Relaxed point defects in Cu2Al2Se3S (C2)

Each is one defect in a periodic cell, named by the atoms that it adds and removes. Nearby atoms may have rearranged, and its site needn't be the most stable one. Unless it was free, the lattice is the bulk crystal's, which may come from another functional.

Be in place of one Al atom (Al31BeCu32S16Se48, charge -1), relaxed in r2SCAN:
128
Lattice="-14.6484 0 4.9323 -9.7186 -11.0392 -4.9366 9.7186 -11.0392 4.9366" pbc="T T T"
Cu -11.499 -11.012 -4.165
Se -7.401 -9.665 -3.665
Be -9.179 -8.406 -3.064
S -4.882 -12.411 -2.471
S -10.853 -9.609 -2.501
S -4.87 -6.918 -2.472
Al -6.694 -11.098 -1.926
Al -12.665 -8.42 -1.902
Al -6.717 -5.695 -1.874
Se -14.581 -9.74 -1.252
Se -8.554 -7.072 -1.342
Se -2.43 -15.272 -1.233
Se -8.517 -12.509 -1.238
Cu -10.377 -11.009 -0.773
Cu -4.288 -13.791 -0.746
Cu -4.292 -8.283 -0.733
Se -6.09 -15.281 -0.002
Se -12.176 -12.518 -0.009
Se -18.281 -9.753 -0.007
Se -6.101 -9.758 -0.008
Se -12.18 -6.998 -0.011
Se -6.103 -4.259 -0.021
Se 0.001 -1.475 -0.001
Se 0.034 -18.11 0.099
Cu -7.889 -19.324 0.735
Cu -13.987 -16.562 0.735
Cu -1.744 -16.596 0.717
Cu -20.07 -13.794 0.727
Cu -7.887 -13.799 0.726
Cu -13.977 -11.041 0.718
Cu -1.797 -11.044 0.73
Cu -7.9 -8.239 0.671
Cu -13.974 -5.529 0.724
Cu -1.797 -5.522 0.732
Cu -7.883 -2.768 0.733
Cu -20.123 -8.315 0.751
Se -3.654 -18.028 1.231
Se -9.755 -15.267 1.236
Se 2.43 -15.274 1.234
Se -15.851 -12.504 1.231
Se -3.668 -12.511 1.231
Se -9.751 -9.745 1.224
Se 2.428 -9.75 1.235
Se -15.853 -6.987 1.23
Se -3.667 -6.989 1.234
Se -9.759 -4.237 1.222
Se 2.425 -4.227 1.234
Se -3.659 -1.468 1.231
Al -11.618 -8.395 1.848
Al -5.519 -16.689 1.864
Al -11.631 -13.919 1.863
Al 0.563 -13.933 1.864
Al -17.728 -11.156 1.859
Al -5.536 -11.151 1.851
Al 0.559 -8.398 1.867
Al -17.732 -5.645 1.869
Al -5.544 -5.637 1.856
Al -11.616 -2.877 1.868
Al 0.558 -2.865 1.871
Al -5.522 -0.115 1.874
S -7.323 -17.954 2.469
S -13.418 -15.199 2.475
S -1.231 -15.202 2.465
S -7.326 -12.432 2.468
S 4.86 -12.434 2.469
S -13.416 -9.674 2.461
S -1.236 -9.674 2.468
S -7.329 -6.922 2.461
S 4.859 -6.912 2.467
S -13.417 -4.154 2.461
S -1.235 -4.154 2.47
S -7.324 -1.39 2.466
Al -15.19 -19.407 3.139
Al -9.13 -16.688 3.064
Al -15.215 -13.921 3.059
Al -3.017 -13.923 3.058
Al 3.065 -11.161 3.068
Al -9.123 -11.148 3.053
Al -15.213 -8.4 3.055
Al -3.034 -8.396 3.066
Al -9.116 -5.637 3.055
Al 3.066 -5.634 3.063
Al -15.209 -2.875 3.072
Al -3.032 -2.875 3.064
Al -9.123 -0.118 3.069
Se -10.992 -18.033 3.705
Se -4.891 -15.27 3.694
Se -10.982 -12.514 3.696
Se 1.198 -12.514 3.696
Se -17.078 -9.752 3.693
Se -4.897 -9.755 3.696
Se 7.294 -9.753 3.706
Se -10.983 -6.993 3.69
Se 1.198 -6.993 3.698
Se -17.079 -4.234 3.694
Se -4.896 -4.237 3.693
Se -10.996 -1.462 3.699
Cu -6.736 -19.332 4.202
Cu -12.899 -16.598 4.224
Cu -0.607 -16.598 4.179
Cu -6.747 -13.802 4.205
Cu 5.425 -13.808 4.212
Cu -12.839 -11.042 4.2
Cu -0.657 -11.043 4.208
Cu -6.745 -8.271 4.212
Cu 5.442 -8.28 4.208
Cu -12.836 -5.52 4.2
Cu -0.66 -5.522 4.21
Cu -6.749 -2.761 4.204
Se -8.557 -15.283 4.928
Se -14.648 -12.522 4.929
Se -2.469 -12.522 4.931
Se -8.554 -9.762 4.931
Se 3.627 -9.761 4.935
Se -14.648 -7.001 4.927
Se -2.469 -7.003 4.935
Se -8.557 -4.242 4.93
Cu -10.356 -13.807 5.669
Cu -4.262 -11.038 5.672
Cu -10.349 -8.281 5.662
Se -6.131 -12.511 6.17
Se -0.043 -9.748 6.173
Se -6.123 -7.001 6.192
Al -7.991 -11.148 6.812
Al -1.917 -8.4 6.819
Al -7.985 -5.639 6.801
S -3.705 -9.675 7.411
Cu -3.113 -10.995 9.197

Be in place of one Al atom (Al31BeCu32S16Se48, atomic moments summing to 0.9 μB), relaxed in r2SCAN:
128
Lattice="-14.6484 0 4.9323 -9.7186 -11.0392 -4.9366 9.7186 -11.0392 4.9366" pbc="T T T"
Cu -11.499 -11.017 -4.164
Se -7.401 -9.668 -3.668
Be -9.18 -8.412 -3.058
S -4.878 -12.419 -2.471
S -10.857 -9.614 -2.499
Al -6.691 -11.108 -1.926
Al -12.674 -8.424 -1.897
Al -6.711 -5.696 -1.875
Se -8.552 -7.075 -1.339
Se -2.429 -15.276 -1.23
Se -8.517 -12.513 -1.237
Se -14.586 -9.745 -1.249
Cu -10.379 -11.016 -0.773
Cu -4.288 -13.796 -0.743
Cu -4.292 -8.285 -0.734
Se -6.09 -15.283 -0.001
Se -12.178 -12.52 -0.006
Se -18.284 -9.753 -0.007
Se -6.104 -9.757 -0.01
Se -12.18 -7.001 -0.01
Se -6.104 -4.26 -0.02
Se 0.001 -1.478 0.001
Se 0.032 -18.11 0.103
Cu -7.89 -19.326 0.734
Cu -13.991 -16.564 0.734
Cu -1.745 -16.593 0.714
Cu -20.072 -13.797 0.726
Cu -7.887 -13.802 0.727
Cu -13.979 -11.043 0.718
Cu -1.8 -11.045 0.731
Cu -20.126 -8.318 0.743
Cu -7.906 -8.245 0.673
Cu -13.977 -5.533 0.724
Cu -1.799 -5.526 0.731
Cu -7.888 -2.773 0.729
Se -3.654 -18.031 1.23
Se -9.754 -15.271 1.234
Se -15.85 -12.509 1.229
Se -3.668 -12.513 1.231
Se -9.755 -9.752 1.222
Se 2.427 -9.753 1.234
Se -15.851 -6.993 1.228
Se -3.667 -6.994 1.233
Se -9.761 -4.241 1.22
Se 2.427 -4.233 1.233
Se -3.659 -1.475 1.23
Al -5.521 -16.692 1.866
Al -11.626 -13.923 1.866
Al 0.563 -13.931 1.864
Al -17.725 -11.158 1.86
Al -5.536 -11.155 1.854
Al -11.623 -8.399 1.854
Al 0.558 -8.402 1.868
Al -17.728 -5.649 1.868
Al -5.54 -5.641 1.857
Al -11.622 -2.883 1.868
Al 0.558 -2.876 1.874
Al -5.524 -0.12 1.874
S -7.323 -17.959 2.468
S -13.416 -15.205 2.476
S -1.232 -15.204 2.467
S -7.325 -12.438 2.469
S 4.858 -12.439 2.47
S -13.418 -9.679 2.463
S -1.236 -9.679 2.47
S -19.517 -6.925 2.458
S -7.331 -6.927 2.461
S 4.858 -6.92 2.47
S -13.419 -4.163 2.464
S -1.235 -4.163 2.471
S -7.326 -1.398 2.465
Al -15.187 -19.414 3.139
Al -9.124 -16.689 3.065
Al -15.213 -13.922 3.062
Al -3.022 -13.924 3.062
Al -9.122 -11.157 3.057
Al 3.064 -11.161 3.069
Al -15.213 -8.403 3.058
Al -3.03 -8.4 3.068
Al -9.121 -5.641 3.059
Al 3.064 -5.64 3.066
Al -15.21 -2.882 3.07
Al -3.03 -2.882 3.065
Al -9.123 -0.121 3.067
Se -10.989 -18.035 3.704
Se -4.892 -15.275 3.696
Se -10.983 -12.516 3.699
Se 1.197 -12.516 3.698
Se -17.079 -9.756 3.695
Se -4.895 -9.758 3.698
Se 7.295 -9.757 3.711
Se -10.985 -6.998 3.695
Se 1.197 -6.997 3.701
Se -17.08 -4.237 3.695
Se -4.898 -4.239 3.696
Se -10.996 -1.469 3.698
Cu -6.739 -19.335 4.201
Cu -12.903 -16.606 4.224
Cu -0.607 -16.605 4.181
Cu -6.747 -13.807 4.205
Cu 5.424 -13.812 4.211
Cu -12.839 -11.045 4.201
Cu -0.659 -11.047 4.209
Cu -6.746 -8.277 4.211
Cu 5.442 -8.286 4.21
Cu -12.838 -5.526 4.203
Cu -0.66 -5.528 4.212
Cu -6.75 -2.764 4.203
Se -8.556 -15.283 4.93
Se -14.649 -12.519 4.93
Se -2.471 -12.522 4.933
Se -8.554 -9.765 4.933
Se 3.626 -9.763 4.937
Se -14.649 -7.004 4.929
Se -2.47 -7.003 4.937
Se -8.558 -4.244 4.932
Cu -10.358 -13.81 5.668
Cu -4.265 -11.04 5.673
Cu -10.351 -8.286 5.663
Se -12.221 -15.277 6.163
Se -6.131 -12.516 6.169
Se -0.041 -9.753 6.169
Se -6.125 -7.005 6.191
Al -7.992 -11.157 6.814
Al -1.911 -8.404 6.815
Al -7.989 -5.646 6.804
S -3.701 -9.681 7.412
Cu -3.113 -11.004 9.199
